Relaxed crystal structures

Mn3Pt5 (Cmmm), relaxed in r2SCAN:
{"group": "Cmmm", "cell": {"a": 7.647, "b": 7.881, "c": 3.942}, "sites": [["Mn", "2a", 0, 0, 0], ["Mn", "4j", 0, 0.2608, 0.5], ["Pt", "2b", 0.5, 0, 0], ["Pt", "4e", 0.25, 0.25, 0], ["Pt", "4h", 0.2366, 0, 0.5]]}

MnPtSn (F-43m), relaxed in r2SCAN:
{"group": "F-43m", "cell": {"a": 6.206}, "sites": [["Mn", "4a", 0, 0, 0], ["Pt", "4c", 0.25, 0.25, 0.25], ["Sn", "4b", 0.5, 0.5, 0.5]]}

Mn2Pt5Ga (Pbam), relaxed in r2SCAN:
{"group": "Pbam", "cell": {"a": 5.485, "b": 10.822, "c": 4.004}, "sites": [["Mn", "4g", 0.2001, 0.1368, 0], ["Pt", "2b", 0, 0, 0.5], ["Pt", "4g", 0.2072, 0.3895, 0], ["Pt", "4h", 0.0482, 0.7424, 0.5], ["Ga", "2d", 0, 0.5, 0.5]]}

Ca2MnPt2 (Immm), relaxed in r2SCAN:
{"group": "Immm", "cell": {"a": 4.281, "b": 5.681, "c": 8.827}, "sites": [["Ca", "4i", 0, 0, 0.2997], ["Mn", "2b", 0, 0.5, 0.5], ["Pt", "4g", 0, 0.2622, 0]]}

Mn2Pt6B (Fm-3m), relaxed in r2SCAN:
{"group": "Fm-3m", "cell": {"a": 8.064}, "sites": [["Mn", "8c", 0.25, 0.25, 0.25], ["Pt", "24e", 0.2574, 0, 0], ["B", "4a", 0, 0, 0]]}

MnPt3B (Pm-3m), relaxed in r2SCAN:
{"group": "Pm-3m", "cell": {"a": 4.177}, "sites": [["Mn", "1a", 0, 0, 0], ["Pt", "3c", 0, 0.5, 0.5], ["B", "1b", 0.5, 0.5, 0.5]]}

Mn2Pt5Ga (Cmmm), relaxed in r2SCAN:
{"group": "Cmmm", "cell": {"a": 7.358, "b": 8.13, "c": 3.979}, "sites": [["Ga", "2a", 0, 0, 0], ["Mn", "4j", 0, 0.2738, 0.5], ["Pt", "2b", 0.5, 0, 0], ["Pt", "4e", 0.25, 0.25, 0], ["Pt", "4h", 0.2212, 0, 0.5]]}
